Computed properties of RbCuCrN2 (P-4m2)

This crystal was built from KCuVN2 (P-4m2; itself a randomly generated crystal) by replacing K by Rb, then replacing V by Cr.

Method
We optimised the atoms and lattice with plane-wave PBEsol in GPAW, keeping the symmetry. For comparison we relaxed it with the machine-learned potential PET-OMat-S.

Computing times, on virtual CPUs of a shared server
Method | k-points | One run
PBEsol (GPAW) | 10×10×6 | 3.1 min on 6 CPUs
r2SCAN (VASP) | 10×10×6 | not given
PET-OMat-S | n/a | under 1 s on 1 CPU
One run is the wall time to compute the 5-atom cell from scratch, at fixed geometry with those k-points, plus any analysis of its bands, orbitals and charges, which differs between methods.

A machine-learned potential finds that this structure, once disturbed, distorts and gains at least 121 meV per atom. The density of states is a broadened average over interpolated bands, and can be 20% or more from the value at the Fermi level itself. Bulk RbCuCrN2 was computed with parallel spins. At its relaxed geometry under PBEsol, one antiparallel start ends about 115 meV per magnetic atom higher, and no other order was tried.

Structure
The crystal is tetragonal (P-4m2). Its primitive cell in extended XYZ format, in Å:
5
Lattice="3.5121 0 0 0 3.5121 0 0 0 6.3433" pbc="T T T"
N 0 1.756 4.071
N 1.756 0 2.273
Rb 0 0 0
Cr 1.756 1.756 3.172
Cu 0 0 3.172

Stability
At 0 K, PET-OMat-S finds almost no stiffness against one strain.

Properties
Formation energy (eV/atom): PBEsol gives −0.031, PET-OMat-S gives 0.002
Spin moment per atom (μB): PBEsol gives 0.39
Volume per atom (Å³): PBEsol gives 15.65, PET-OMat-S gives 16.30
Density of states at E_F (states/eV per atom): PBEsol gives 0.35

It has no band gap in PBEsol, and the states at the Fermi level are mainly Cr d. In VASP, PBEsol gives a formation energy of −0.073 eV/atom.